Relaxed structures from a DFT study of these cases:
- a 2-atom Cu cluster on bare rutile TiO2(110)
- a single Cu adatom on bare rutile TiO2(110)
- a 3-atom Cu cluster on bare rutile TiO2(110)
- a 4-atom Cu cluster on bare rutile TiO2(110)
- a 5-atom Cu cluster on bare rutile TiO2(110)
- a 6-atom Cu cluster on bare rutile TiO2(110)

They can include metastable forms and reference structures, such as a clean host or a free molecule. Learned potentials proposed many of the starting structures, and made any amorphous part.

A slab (Cu4H12O78Ti36), relaxed in r2SCAN+rVV10 with the first 54 atoms held:
130
Lattice="10.9719 0 0 3.3121 10.4601 0 0 0 28.6" pbc="T T F"
H 0.693 0.504 2
H 3.074 2.247 2
H 5.455 3.991 2
H 7.836 5.734 2
H 10.216 7.477 2
H 12.597 9.221 2
H 6.2 1.511 2.433
O 2.484 1.582 2.391
O 4.865 3.325 2.391
H 8.581 3.255 2.433
H 10.962 4.998 2.433
O 7.245 5.068 2.391
H 2.371 6.741 2.433
O 9.626 6.812 2.391
H 4.751 8.485 2.433
O 12.007 8.555 2.391
H 7.132 10.228 2.433
O 3.415 10.298 2.391
O 6.676 0.872 3.001
O 9.057 2.615 3.001
O 11.438 4.358 3.001
O 2.846 6.102 3.001
O 5.227 7.845 3.001
O 7.608 9.588 3.001
Ti 0 0 4.27
Ti 5.486 0 4.27
O 9.032 0.152 4.27
O 4.321 1.591 4.27
Ti 2.381 1.743 4.27
Ti 7.867 1.743 4.27
O 11.413 1.895 4.27
O 6.701 3.335 4.27
Ti 4.761 3.487 4.27
Ti 10.247 3.487 4.27
O 2.821 3.639 4.27
O 9.082 5.078 4.27
Ti 1.656 5.23 4.27
Ti 7.142 5.23 4.27
O 5.202 5.382 4.27
O 11.463 6.822 4.27
Ti 4.037 6.973 4.27
Ti 9.523 6.973 4.27
O 7.583 7.125 4.27
O 2.871 8.565 4.27
Ti 6.417 8.717 4.27
Ti 11.903 8.717 4.27
O 9.964 8.869 4.27
O 5.252 10.308 4.27
O 6.676 0.872 5.538
O 9.057 2.615 5.538
O 11.438 4.358 5.538
O 2.846 6.102 5.538
O 5.227 7.845 5.538
O 7.608 9.588 5.538
O 2.413 1.725 6.297
O 4.801 3.471 6.299
O 7.158 5.194 6.296
O 9.552 6.947 6.291
O 11.939 8.694 6.303
O 3.339 10.434 6.302
Ti 1.246 0.876 7.43
Ti 10.717 7.815 7.439
O 8.649 0.681 7.519
O 11.03 2.434 7.521
Ti 3.645 2.647 7.509
O 2.423 4.183 7.54
O 4.804 5.933 7.54
Ti 8.303 6.055 7.456
O 7.196 7.677 7.519
O 9.581 9.405 7.52
Ti 13.125 9.571 7.466
O 4.752 1.014 7.575
O 7.139 2.758 7.596
Ti 5.961 4.319 7.562
O 9.505 4.497 7.586
O 11.886 6.248 7.574
O 3.297 7.995 7.567
Ti 7.623 9.574 7.634
O 5.682 9.741 7.566
Ti 6.699 0.844 7.655
Ti 9.091 2.585 7.654
Ti 11.455 4.342 7.667
Ti 2.868 6.082 7.668
Ti 5.249 7.818 7.663
O 2.362 1.733 8.836
O 4.745 3.486 8.818
O 7.144 5.293 8.809
O 9.547 6.991 8.814
O 11.93 8.705 8.852
O 3.323 10.448 8.852
O 6.745 0.776 9.525
O 9.154 2.493 9.532
O 11.479 4.294 9.544
O 2.876 6.079 9.545
O 5.259 7.826 9.534
O 7.663 9.533 9.527
Ti 2.373 1.715 10.622
O 6.746 3.288 10.601
Ti 9.558 6.932 10.595
Ti 11.957 8.658 10.636
Ti 3.335 10.418 10.635
Ti 7.182 5.123 10.693
Ti 4.776 3.338 10.816
O 9.143 5.087 10.806
O 4.261 1.504 10.873
Ti 7.933 1.692 10.896
O 5.233 5.286 10.898
O 7.705 7.1 10.948
O 9.09 0.079 11.023
O 11.434 1.805 11.033
O 2.85 3.531 10.959
Ti 10.318 3.474 10.987
Ti 1.709 5.203 11.011
O 11.498 6.825 10.958
Ti 4.086 6.917 10.976
O 2.899 8.563 10.992
Ti 6.452 8.715 10.953
O 10.061 8.806 10.999
O 5.238 10.289 10.967
Ti 8.842 10.348 10.964
O 6.657 0.919 12.083
O 8.921 2.772 12.1
O 11.459 4.338 12.082
O 2.932 6.03 12.087
O 5.388 7.69 12.104
O 7.649 9.545 12.069
Cu 6.882 6.412 12.893
Cu 5.794 2.345 13.026
Cu 7.763 4.136 13.037
Cu 5.415 4.58 12.982

A slab (Cu4H12O78Ti36, net moment 1.5 μB), relaxed in r2SCAN+rVV10 with the first 54 atoms held:
130
Lattice="10.9719 0 0 3.3121 10.4601 0 0 0 28.6" pbc="T T F"
H 0.693 0.504 2
H 3.074 2.247 2
H 5.455 3.991 2
H 7.836 5.734 2
H 10.216 7.477 2
H 12.597 9.221 2
H 6.2 1.511 2.433
O 2.484 1.582 2.391
O 4.865 3.325 2.391
H 8.581 3.255 2.433
H 10.962 4.998 2.433
O 7.245 5.068 2.391
H 2.371 6.741 2.433
O 9.626 6.812 2.391
H 4.751 8.485 2.433
O 12.007 8.555 2.391
H 7.132 10.228 2.433
O 3.415 10.298 2.391
O 6.676 0.872 3.001
O 9.057 2.615 3.001
O 11.438 4.358 3.001
O 2.846 6.102 3.001
O 5.227 7.845 3.001
O 7.608 9.588 3.001
Ti 0 0 4.27
Ti 5.486 0 4.27
O 9.032 0.152 4.27
O 4.321 1.591 4.27
Ti 2.381 1.743 4.27
Ti 7.867 1.743 4.27
O 11.413 1.895 4.27
O 6.701 3.335 4.27
Ti 4.761 3.487 4.27
Ti 10.247 3.487 4.27
O 2.821 3.639 4.27
O 9.082 5.078 4.27
Ti 1.656 5.23 4.27
Ti 7.142 5.23 4.27
O 5.202 5.382 4.27
O 11.463 6.822 4.27
Ti 4.037 6.973 4.27
Ti 9.523 6.973 4.27
O 7.583 7.125 4.27
O 2.871 8.565 4.27
Ti 6.417 8.717 4.27
Ti 11.903 8.717 4.27
O 9.964 8.869 4.27
O 5.252 10.308 4.27
O 6.676 0.872 5.538
O 9.057 2.615 5.538
O 11.438 4.358 5.538
O 2.846 6.102 5.538
O 5.227 7.845 5.538
O 7.608 9.588 5.538
O 2.416 1.738 6.3
O 4.784 3.475 6.309
O 7.158 5.215 6.311
O 9.539 6.955 6.308
O 11.915 8.692 6.294
O 3.347 10.449 6.285
Ti 13.125 9.579 7.423
O 8.64 0.689 7.538
Ti 1.238 0.866 7.456
O 11.022 2.436 7.532
Ti 3.593 2.611 7.486
Ti 5.963 4.334 7.479
Ti 8.34 6.084 7.465
Ti 10.729 7.827 7.459
Ti 6.688 0.859 7.638
O 4.742 1.025 7.574
Ti 9.083 2.599 7.588
O 7.124 2.774 7.561
O 2.432 4.187 7.558
O 9.501 4.512 7.57
O 4.807 5.92 7.556
O 11.876 6.252 7.582
O 7.2 7.668 7.557
O 3.294 8.005 7.571
O 9.58 9.412 7.564
O 5.678 9.747 7.586
Ti 11.457 4.344 7.653
Ti 2.866 6.093 7.65
Ti 5.25 7.824 7.675
Ti 7.627 9.577 7.668
O 0.006 0.015 8.787
O 2.39 1.756 8.847
O 11.929 8.695 8.818
O 4.777 3.479 8.858
O 7.154 5.23 8.861
O 9.53 6.963 8.858
O 9.073 2.598 9.531
O 6.683 0.891 9.559
O 11.457 4.297 9.562
O 2.882 6.089 9.564
O 5.27 7.788 9.555
O 7.64 9.567 9.574
Ti 7.152 5.239 10.65
Ti 9.542 6.966 10.64
Ti 11.929 8.669 10.593
Ti 3.349 10.427 10.565
Ti 2.476 1.744 10.657
Ti 4.749 3.448 10.667
Ti 7.88 1.845 10.827
O 9.059 0.085 10.875
O 2.869 8.594 10.948
O 5.253 10.31 10.89
O 6.734 3.373 11.007
Ti 10.306 3.555 10.982
O 9.072 5.097 10.994
Ti 1.717 5.223 11.028
O 5.279 5.357 11.05
O 11.447 6.826 10.95
Ti 4.096 6.898 10.973
O 7.623 7.077 11.021
Ti 6.48 8.741 10.989
O 10.024 8.806 10.968
Ti 8.856 10.451 11.047
O 4.364 1.594 11.062
O 11.47 1.811 11.125
O 2.865 3.613 11.053
O 6.831 0.775 12.137
O 9.145 2.507 12.098
O 11.451 4.358 12.108
O 2.867 6.133 12.099
O 5.136 7.982 12.145
O 7.642 9.573 12.107
Cu 10.58 1.243 12.845
Cu 3.855 9.257 12.919
Cu 8.47 0.204 12.983
Cu 13.447 10.176 14.537

A slab (Cu4H12O78Ti36, net moment 1.5 μB), relaxed in r2SCAN+rVV10 with the first 54 atoms held:
130
Lattice="10.9719 0 0 3.3121 10.4601 0 0 0 28.6" pbc="T T F"
H 0.693 0.504 2
H 3.074 2.247 2
H 5.455 3.991 2
H 7.836 5.734 2
H 10.216 7.477 2
H 12.597 9.221 2
H 6.2 1.511 2.433
O 2.484 1.582 2.391
O 4.865 3.325 2.391
H 8.581 3.255 2.433
H 10.962 4.998 2.433
O 7.245 5.068 2.391
H 2.371 6.741 2.433
O 9.626 6.812 2.391
H 4.751 8.485 2.433
O 12.007 8.555 2.391
H 7.132 10.228 2.433
O 3.415 10.298 2.391
O 6.676 0.872 3.001
O 9.057 2.615 3.001
O 11.438 4.358 3.001
O 2.846 6.102 3.001
O 5.227 7.845 3.001
O 7.608 9.588 3.001
Ti 0 0 4.27
Ti 5.486 0 4.27
O 9.032 0.152 4.27
O 4.321 1.591 4.27
Ti 2.381 1.743 4.27
Ti 7.867 1.743 4.27
O 11.413 1.895 4.27
O 6.701 3.335 4.27
Ti 4.761 3.487 4.27
Ti 10.247 3.487 4.27
O 2.821 3.639 4.27
O 9.082 5.078 4.27
Ti 1.656 5.23 4.27
Ti 7.142 5.23 4.27
O 5.202 5.382 4.27
O 11.463 6.822 4.27
Ti 4.037 6.973 4.27
Ti 9.523 6.973 4.27
O 7.583 7.125 4.27
O 2.871 8.565 4.27
Ti 6.417 8.717 4.27
Ti 11.903 8.717 4.27
O 9.964 8.869 4.27
O 5.252 10.308 4.27
O 6.676 0.872 5.538
O 9.057 2.615 5.538
O 11.438 4.358 5.538
O 2.846 6.102 5.538
O 5.227 7.845 5.538
O 7.608 9.588 5.538
O 2.414 1.74 6.3
O 4.781 3.476 6.309
O 7.156 5.216 6.31
O 9.537 6.956 6.306
O 11.916 8.694 6.293
O 3.344 10.449 6.286
Ti 13.119 9.585 7.426
O 8.641 0.691 7.542
Ti 1.237 0.864 7.456
O 11.021 2.438 7.537
Ti 3.588 2.615 7.487
Ti 5.957 4.341 7.479
Ti 8.335 6.088 7.465
Ti 10.73 7.824 7.458
Ti 6.684 0.862 7.629
O 4.744 1.026 7.572
Ti 9.078 2.606 7.585
O 7.122 2.773 7.559
O 2.43 4.185 7.563
O 9.499 4.513 7.567
O 4.809 5.923 7.558
O 11.877 6.255 7.578
O 7.2 7.67 7.56
O 3.292 8.005 7.573
O 9.577 9.413 7.566
O 5.678 9.747 7.574
Ti 11.454 4.34 7.653
Ti 2.862 6.096 7.659
Ti 5.244 7.83 7.677
Ti 7.628 9.578 7.658
O 0.018 0.012 8.79
O 11.917 8.699 8.816
O 2.393 1.742 8.851
O 4.775 3.478 8.858
O 7.153 5.229 8.859
O 9.53 6.962 8.855
O 9.065 2.606 9.529
O 6.687 0.895 9.56
O 11.455 4.308 9.558
O 2.884 6.079 9.564
O 5.274 7.809 9.555
O 7.628 9.579 9.572
Ti 7.142 5.237 10.648
Ti 9.542 6.962 10.638
Ti 11.919 8.669 10.592
Ti 3.307 10.417 10.569
Ti 2.465 1.741 10.662
Ti 4.746 3.457 10.667
Ti 7.868 1.843 10.812
O 9.055 0.089 10.871
O 2.859 8.583 10.899
O 6.73 3.376 11.009
Ti 10.301 3.555 10.979
O 9.065 5.099 10.995
Ti 1.714 5.22 11.021
O 5.274 5.364 11.044
O 11.445 6.829 10.953
Ti 4.081 6.922 10.995
O 7.624 7.08 11.015
Ti 6.496 8.726 10.971
O 10.014 8.807 10.963
O 5.235 10.313 10.98
O 4.36 1.598 11.063
O 11.465 1.831 11.089
O 2.858 3.607 11.053
Ti 8.848 10.457 11.054
O 6.826 0.786 12.139
O 9.147 2.506 12.098
O 11.449 4.357 12.104
O 2.866 6.13 12.1
O 5.161 7.971 12.145
O 7.643 9.571 12.107
Cu 10.608 1.287 12.835
Cu 4.218 9.532 12.881
Cu 8.463 0.318 13.032
Cu 13.533 10.088 14.418

A slab (Cu4H12O78Ti36), relaxed in PBEsol with the first 54 atoms held:
130
Lattice="10.9719 0 0 3.3121 10.4601 0 0 0 28.6" pbc="T T F"
H 0.693 0.504 2
H 3.074 2.247 2
H 5.455 3.991 2
H 7.836 5.734 2
H 10.216 7.477 2
H 12.597 9.221 2
H 6.2 1.511 2.433
O 2.484 1.582 2.391
O 4.865 3.325 2.391
H 8.581 3.255 2.433
H 10.962 4.998 2.433
O 7.245 5.068 2.391
H 2.371 6.741 2.433
O 9.626 6.812 2.391
H 4.751 8.485 2.433
O 12.007 8.555 2.391
H 7.132 10.228 2.433
O 3.415 10.298 2.391
O 6.676 0.872 3.001
O 9.057 2.615 3.001
O 11.438 4.358 3.001
O 2.846 6.102 3.001
O 5.227 7.845 3.001
O 7.608 9.588 3.001
Ti 0 0 4.27
Ti 5.486 0 4.27
O 9.032 0.152 4.27
O 4.321 1.591 4.27
Ti 2.381 1.743 4.27
Ti 7.867 1.743 4.27
O 11.413 1.895 4.27
O 6.701 3.335 4.27
Ti 4.761 3.487 4.27
Ti 10.247 3.487 4.27
O 2.821 3.639 4.27
O 9.082 5.078 4.27
Ti 1.656 5.23 4.27
Ti 7.142 5.23 4.27
O 5.202 5.382 4.27
O 11.463 6.822 4.27
Ti 4.037 6.973 4.27
Ti 9.523 6.973 4.27
O 7.583 7.125 4.27
O 2.871 8.565 4.27
Ti 6.417 8.717 4.27
Ti 11.903 8.717 4.27
O 9.964 8.869 4.27
O 5.252 10.308 4.27
O 6.676 0.872 5.538
O 9.057 2.615 5.538
O 11.438 4.358 5.538
O 2.846 6.102 5.538
O 5.227 7.845 5.538
O 7.608 9.588 5.538
O 2.426 1.725 6.302
O 4.777 3.446 6.299
O 7.172 5.204 6.295
O 9.558 6.951 6.308
O 11.932 8.691 6.308
O 3.346 10.44 6.302
Ti 5.959 4.269 7.449
Ti 8.374 6.023 7.444
Ti 13.182 9.544 7.434
O 8.649 0.693 7.523
Ti 1.294 0.857 7.503
O 11.016 2.439 7.538
O 2.424 4.188 7.542
O 4.816 5.935 7.515
O 7.2 7.664 7.523
Ti 10.775 7.784 7.469
O 9.578 9.399 7.523
O 4.762 1.015 7.601
Ti 3.611 2.535 7.559
O 7.125 2.751 7.588
O 9.508 4.501 7.571
O 11.893 6.249 7.569
Ti 5.277 7.795 7.633
O 3.304 7.994 7.569
O 5.685 9.729 7.576
Ti 6.734 0.807 7.655
Ti 9.099 2.559 7.663
Ti 11.485 4.305 7.667
Ti 2.896 6.046 7.666
Ti 7.655 9.528 7.654
O 2.365 1.736 8.821
O 4.761 3.558 8.809
O 7.17 5.247 8.815
O 14.266 10.448 8.84
O 9.553 6.958 8.854
O 11.915 8.702 8.854
O 6.779 0.74 9.534
O 9.103 2.545 9.543
O 11.473 4.329 9.544
O 2.886 6.075 9.536
O 5.29 7.786 9.529
O 7.68 9.493 9.527
O 4.373 1.546 10.587
Ti 7.18 5.185 10.596
Ti 9.58 6.907 10.639
Ti 11.929 8.672 10.638
Ti 14.273 10.431 10.625
Ti 4.799 3.374 10.673
Ti 2.398 1.576 10.787
O 6.761 3.34 10.808
O 2.845 3.529 10.909
O 5.188 10.213 10.881
Ti 8.871 10.395 10.897
O 9.055 0.057 11.043
Ti 7.938 1.727 10.985
O 11.453 1.786 10.963
Ti 10.3 3.456 11.003
O 9.119 5.078 10.962
Ti 1.701 5.172 10.981
O 5.332 5.356 10.964
O 11.494 6.818 11.001
Ti 4.071 6.967 10.954
O 7.686 7.061 11.006
O 2.857 8.541 10.973
Ti 6.462 8.592 10.962
O 10.023 8.792 11.031
O 6.542 1.029 12.099
O 9.084 2.589 12.075
O 11.516 4.287 12.083
O 3.011 5.936 12.107
O 5.266 7.8 12.066
O 7.595 9.625 12.082
Cu 3.06 2.831 12.938
Cu 4.504 4.667 12.859
Cu 3.462 0.598 13.004
Cu 5.383 2.361 13.014

A slab (Cu4H12O78Ti36), relaxed in rev-vdW-DF2 with the first 54 atoms held:
130
Lattice="10.9719 0 0 3.3121 10.4601 0 0 0 28.6" pbc="T T F"
H 0.693 0.504 2
H 3.074 2.247 2
H 5.455 3.991 2
H 7.836 5.734 2
H 10.216 7.477 2
H 12.597 9.221 2
H 6.2 1.511 2.433
O 2.484 1.582 2.391
O 4.865 3.325 2.391
H 8.581 3.255 2.433
H 10.962 4.998 2.433
O 7.245 5.068 2.391
H 2.371 6.741 2.433
O 9.626 6.812 2.391
H 4.751 8.485 2.433
O 12.007 8.555 2.391
H 7.132 10.228 2.433
O 3.415 10.298 2.391
O 6.676 0.872 3.001
O 9.057 2.615 3.001
O 11.438 4.358 3.001
O 2.846 6.102 3.001
O 5.227 7.845 3.001
O 7.608 9.588 3.001
Ti 0 0 4.27
Ti 5.486 0 4.27
O 9.032 0.152 4.27
O 4.321 1.591 4.27
Ti 2.381 1.743 4.27
Ti 7.867 1.743 4.27
O 11.413 1.895 4.27
O 6.701 3.335 4.27
Ti 4.761 3.487 4.27
Ti 10.247 3.487 4.27
O 2.821 3.639 4.27
O 9.082 5.078 4.27
Ti 1.656 5.23 4.27
Ti 7.142 5.23 4.27
O 5.202 5.382 4.27
O 11.463 6.822 4.27
Ti 4.037 6.973 4.27
Ti 9.523 6.973 4.27
O 7.583 7.125 4.27
O 2.871 8.565 4.27
Ti 6.417 8.717 4.27
Ti 11.903 8.717 4.27
O 9.964 8.869 4.27
O 5.252 10.308 4.27
O 6.676 0.872 5.538
O 9.057 2.615 5.538
O 11.438 4.358 5.538
O 2.846 6.102 5.538
O 5.227 7.845 5.538
O 7.608 9.588 5.538
O 2.42 1.725 6.317
O 4.778 3.449 6.314
O 7.172 5.202 6.307
O 9.559 6.949 6.318
O 11.932 8.69 6.318
O 3.347 10.441 6.313
Ti 13.158 9.581 7.45
O 8.649 0.691 7.544
Ti 1.271 0.893 7.532
Ti 5.931 4.302 7.475
O 4.816 5.931 7.538
Ti 8.347 6.056 7.461
O 7.201 7.662 7.541
Ti 10.747 7.823 7.49
O 9.581 9.398 7.541
O 4.759 1.016 7.622
O 11.016 2.438 7.562
Ti 3.582 2.57 7.581
O 7.126 2.755 7.615
O 2.426 4.187 7.563
O 9.506 4.503 7.6
O 11.89 6.25 7.594
O 3.302 7.997 7.592
O 5.684 9.73 7.601
Ti 6.714 0.837 7.688
Ti 9.083 2.585 7.702
Ti 11.466 4.333 7.702
Ti 2.873 6.072 7.695
Ti 5.256 7.819 7.661
Ti 7.635 9.555 7.683
O 4.763 3.546 8.848
O 2.369 1.739 8.86
O 7.168 5.247 8.85
O 9.55 6.962 8.888
O 11.914 8.704 8.888
O 14.264 10.451 8.874
O 6.77 0.75 9.574
O 9.102 2.547 9.589
O 11.473 4.33 9.587
O 2.883 6.078 9.574
O 5.287 7.786 9.565
O 7.682 9.496 9.563
Ti 7.177 5.187 10.638
O 4.368 1.551 10.678
Ti 4.795 3.395 10.727
Ti 9.578 6.909 10.68
Ti 11.929 8.674 10.679
Ti 3.306 10.432 10.665
Ti 2.404 1.595 10.854
O 6.757 3.339 10.864
O 5.2 10.22 10.914
Ti 7.934 1.724 11.048
O 11.451 1.792 11.018
O 2.855 3.54 10.958
O 9.119 5.075 11.008
Ti 1.7 5.175 11.034
O 5.32 5.355 10.996
O 11.495 6.816 11.044
Ti 4.071 6.964 11.007
O 2.862 8.545 11.016
Ti 6.46 8.598 11.011
Ti 8.867 10.393 10.955
O 9.054 0.061 11.089
Ti 10.297 3.456 11.066
O 7.682 7.06 11.055
O 10.022 8.791 11.083
O 5.267 7.803 12.131
O 7.586 9.632 12.143
O 6.546 1.017 12.168
O 9.079 2.591 12.15
O 11.521 4.287 12.155
O 3.003 5.947 12.17
Cu 4.486 4.655 13.027
Cu 3.363 0.55 13.143
Cu 5.381 2.381 13.133
Cu 2.993 2.804 13.124

A slab (Cu4H12O78Ti36, net moment 0.7 μB), relaxed in PBEsol with the first 54 atoms held:
130
Lattice="10.9719 0 0 3.3121 10.4601 0 0 0 28.6" pbc="T T F"
H 0.693 0.504 2
H 3.074 2.247 2
H 5.455 3.991 2
H 7.836 5.734 2
H 10.216 7.477 2
H 12.597 9.221 2
H 6.2 1.511 2.433
O 2.484 1.582 2.391
O 4.865 3.325 2.391
H 8.581 3.255 2.433
H 10.962 4.998 2.433
O 7.245 5.068 2.391
H 2.371 6.741 2.433
O 9.626 6.812 2.391
H 4.751 8.485 2.433
O 12.007 8.555 2.391
H 7.132 10.228 2.433
O 3.415 10.298 2.391
O 6.676 0.872 3.001
O 9.057 2.615 3.001
O 11.438 4.358 3.001
O 2.846 6.102 3.001
O 5.227 7.845 3.001
O 7.608 9.588 3.001
Ti 0 0 4.27
Ti 5.486 0 4.27
O 9.032 0.152 4.27
O 4.321 1.591 4.27
Ti 2.381 1.743 4.27
Ti 7.867 1.743 4.27
O 11.413 1.895 4.27
O 6.701 3.335 4.27
Ti 4.761 3.487 4.27
Ti 10.247 3.487 4.27
O 2.821 3.639 4.27
O 9.082 5.078 4.27
Ti 1.656 5.23 4.27
Ti 7.142 5.23 4.27
O 5.202 5.382 4.27
O 11.463 6.822 4.27
Ti 4.037 6.973 4.27
Ti 9.523 6.973 4.27
O 7.583 7.125 4.27
O 2.871 8.565 4.27
Ti 6.417 8.717 4.27
Ti 11.903 8.717 4.27
O 9.964 8.869 4.27
O 5.252 10.308 4.27
O 6.676 0.872 5.538
O 9.057 2.615 5.538
O 11.438 4.358 5.538
O 2.846 6.102 5.538
O 5.227 7.845 5.538
O 7.608 9.588 5.538
O 2.42 1.74 6.311
O 4.779 3.472 6.32
O 7.161 5.217 6.317
O 9.536 6.954 6.311
O 11.92 8.694 6.3
O 3.341 10.444 6.293
Ti 1.216 0.868 7.449
Ti 13.103 9.596 7.441
O 8.642 0.69 7.549
O 11.022 2.435 7.537
Ti 3.579 2.629 7.483
Ti 5.961 4.362 7.472
Ti 8.335 6.108 7.475
Ti 10.723 7.838 7.458
Ti 6.677 0.872 7.627
O 4.745 1.028 7.581
Ti 9.073 2.617 7.574
O 7.121 2.772 7.559
O 2.432 4.179 7.569
Ti 11.449 4.351 7.64
O 9.5 4.51 7.567
O 4.811 5.922 7.56
O 11.879 6.25 7.578
O 7.201 7.67 7.563
O 3.295 8.002 7.58
O 9.575 9.414 7.567
Ti 7.62 9.588 7.644
O 5.679 9.746 7.572
Ti 2.857 6.107 7.658
Ti 5.237 7.838 7.675
O 0.029 0.012 8.803
O 11.915 8.697 8.819
O 2.391 1.732 8.867
O 4.783 3.486 8.875
O 7.152 5.227 8.869
O 9.534 6.958 8.859
O 9.058 2.612 9.529
O 6.688 0.899 9.568
O 11.447 4.313 9.556
O 2.878 6.084 9.564
O 5.275 7.807 9.562
O 7.619 9.576 9.574
Ti 9.551 6.961 10.643
Ti 11.908 8.661 10.597
Ti 14.252 10.405 10.584
Ti 2.446 1.721 10.651
Ti 4.771 3.484 10.66
Ti 7.156 5.245 10.654
Ti 7.883 1.858 10.806
O 9.049 0.093 10.873
O 2.856 8.578 10.901
O 4.351 1.626 11.022
O 6.713 3.369 11.022
O 2.879 3.593 11.004
Ti 10.317 3.579 10.973
O 9.066 5.095 11.015
Ti 1.732 5.235 11.009
O 11.45 6.824 10.967
Ti 4.096 6.948 11.001
O 7.622 7.081 11.033
Ti 6.532 8.725 10.962
O 10.007 8.811 10.967
O 5.255 10.335 11.019
Ti 5.557 0.008 11.051
O 11.495 1.852 11.085
O 5.264 5.352 11.051
O 6.823 0.786 12.145
O 9.161 2.504 12.094
O 11.473 4.359 12.097
O 2.877 6.122 12.095
O 5.166 7.982 12.144
O 7.652 9.591 12.104
Cu 10.635 1.32 12.812
Cu 4.311 9.61 12.839
Cu 8.485 0.358 12.995
Cu 13.572 10.083 14.353

A slab (Cu4H12O78Ti36, net moment 0.9 μB), relaxed in rev-vdW-DF2 with the first 54 atoms held:
130
Lattice="10.9719 0 0 3.3121 10.4601 0 0 0 28.6" pbc="T T F"
H 0.693 0.504 2
H 3.074 2.247 2
H 5.455 3.991 2
H 7.836 5.734 2
H 10.216 7.477 2
H 12.597 9.221 2
H 6.2 1.511 2.433
O 2.484 1.582 2.391
O 4.865 3.325 2.391
H 8.581 3.255 2.433
H 10.962 4.998 2.433
O 7.245 5.068 2.391
H 2.371 6.741 2.433
O 9.626 6.812 2.391
H 4.751 8.485 2.433
O 12.007 8.555 2.391
H 7.132 10.228 2.433
O 3.415 10.298 2.391
O 6.676 0.872 3.001
O 9.057 2.615 3.001
O 11.438 4.358 3.001
O 2.846 6.102 3.001
O 5.227 7.845 3.001
O 7.608 9.588 3.001
Ti 0 0 4.27
Ti 5.486 0 4.27
O 9.032 0.152 4.27
O 4.321 1.591 4.27
Ti 2.381 1.743 4.27
Ti 7.867 1.743 4.27
O 11.413 1.895 4.27
O 6.701 3.335 4.27
Ti 4.761 3.487 4.27
Ti 10.247 3.487 4.27
O 2.821 3.639 4.27
O 9.082 5.078 4.27
Ti 1.656 5.23 4.27
Ti 7.142 5.23 4.27
O 5.202 5.382 4.27
O 11.463 6.822 4.27
Ti 4.037 6.973 4.27
Ti 9.523 6.973 4.27
O 7.583 7.125 4.27
O 2.871 8.565 4.27
Ti 6.417 8.717 4.27
Ti 11.903 8.717 4.27
O 9.964 8.869 4.27
O 5.252 10.308 4.27
O 6.676 0.872 5.538
O 9.057 2.615 5.538
O 11.438 4.358 5.538
O 2.846 6.102 5.538
O 5.227 7.845 5.538
O 7.608 9.588 5.538
O 2.423 1.736 6.32
O 4.785 3.47 6.329
O 7.165 5.214 6.328
O 9.54 6.949 6.322
O 11.922 8.688 6.31
O 3.345 10.44 6.302
Ti 1.225 0.857 7.47
Ti 3.592 2.614 7.502
Ti 5.971 4.35 7.495
Ti 8.347 6.093 7.498
Ti 10.731 7.827 7.481
Ti 13.114 9.581 7.46
O 8.642 0.689 7.562
O 4.742 1.026 7.611
O 11.022 2.433 7.551
Ti 9.08 2.604 7.599
O 7.124 2.771 7.586
O 2.436 4.182 7.587
O 9.504 4.509 7.598
O 4.811 5.918 7.578
O 11.879 6.247 7.609
O 7.201 7.666 7.581
O 3.296 8.001 7.603
O 9.578 9.412 7.582
O 5.68 9.745 7.608
Ti 6.686 0.861 7.663
Ti 11.458 4.338 7.687
Ti 2.863 6.096 7.684
Ti 5.247 7.826 7.71
Ti 7.628 9.574 7.694
O 0.016 0.015 8.833
O 2.378 1.754 8.894
O 4.786 3.484 8.908
O 7.154 5.223 8.903
O 9.532 6.962 8.894
O 11.916 8.701 8.854
O 6.698 0.875 9.604
O 9.075 2.595 9.573
O 11.46 4.288 9.605
O 2.888 6.082 9.609
O 5.278 7.784 9.601
O 7.646 9.552 9.615
Ti 11.91 8.677 10.641
Ti 3.339 10.386 10.622
Ti 2.435 1.722 10.689
Ti 4.785 3.47 10.703
Ti 7.165 5.223 10.699
Ti 9.553 6.961 10.689
O 9.074 0.094 10.93
Ti 7.918 1.813 10.865
O 5.281 10.322 10.944
Ti 10.314 3.557 11.043
O 11.457 6.821 11.008
Ti 4.089 6.92 11.036
O 2.861 8.568 10.96
Ti 6.514 8.719 11.033
O 10.011 8.811 11.031
Ti 5.546 0 11.101
O 4.344 1.611 11.06
O 6.723 3.348 11.062
O 2.886 3.596 11.064
O 9.079 5.085 11.058
Ti 1.728 5.224 11.077
O 5.271 5.344 11.109
O 7.621 7.071 11.091
O 11.486 1.808 11.191
O 6.806 0.788 12.21
O 9.154 2.508 12.164
O 11.472 4.352 12.173
O 2.877 6.12 12.166
O 5.145 7.996 12.211
O 7.64 9.589 12.172
Cu 10.553 1.222 12.932
Cu 4.07 9.381 13.068
Cu 8.336 0.32 13.248
Cu 13.438 10.122 14.634
